Relaxed crystal structures

Li5Sc6Mg2Al5 (P4/mmm), relaxed in PBEsol:
{"group": "P4/mmm", "cell": {"a": 3.315, "c": 32.18}, "sites": [["Al", "1a", 0, 0, 0], ["Sc", "2h", 0.5, 0.5, 0.0525], ["Al", "2g", 0, 0, 0.1052], ["Sc", "2h", 0.5, 0.5, 0.1579], ["Al", "2g", 0, 0, 0.2116], ["Sc", "2h", 0.5, 0.5, 0.2642], ["Mg", "2g", 0, 0, 0.3311], ["Li", "2h", 0.5, 0.5, 0.3862], ["Li", "2g", 0, 0, 0.4424], ["Li", "1d", 0.5, 0.5, 0.5]]}

Li5Sc6Zn2Al5 (P4/mmm), relaxed in PBEsol:
{"group": "P4/mmm", "cell": {"a": 3.325, "c": 29.806}, "sites": [["Al", "1a", 0, 0, 0], ["Sc", "2h", 0.5, 0.5, 0.0565], ["Al", "2g", 0, 0, 0.1131], ["Sc", "2h", 0.5, 0.5, 0.1697], ["Al", "2g", 0, 0, 0.2266], ["Sc", "2h", 0.5, 0.5, 0.2837], ["Zn", "2g", 0, 0, 0.337], ["Li", "2h", 0.5, 0.5, 0.3838], ["Li", "2g", 0, 0, 0.4396], ["Li", "1d", 0.5, 0.5, 0.5]]}

Li7Sc7Al6 (P4/mmm), relaxed in PBEsol:
{"group": "P4/mmm", "cell": {"a": 3.353, "c": 34.276}, "sites": [["Sc", "1a", 0, 0, 0], ["Sc", "2g", 0, 0, 0.097], ["Sc", "2g", 0, 0, 0.1941], ["Sc", "2g", 0, 0, 0.2913], ["Al", "2h", 0.5, 0.5, 0.0486], ["Al", "2h", 0.5, 0.5, 0.1456], ["Al", "2h", 0.5, 0.5, 0.2434], ["Li", "2h", 0.5, 0.5, 0.3487], ["Li", "2g", 0, 0, 0.3964], ["Li", "2h", 0.5, 0.5, 0.4491], ["Li", "1b", 0, 0, 0.5]]}
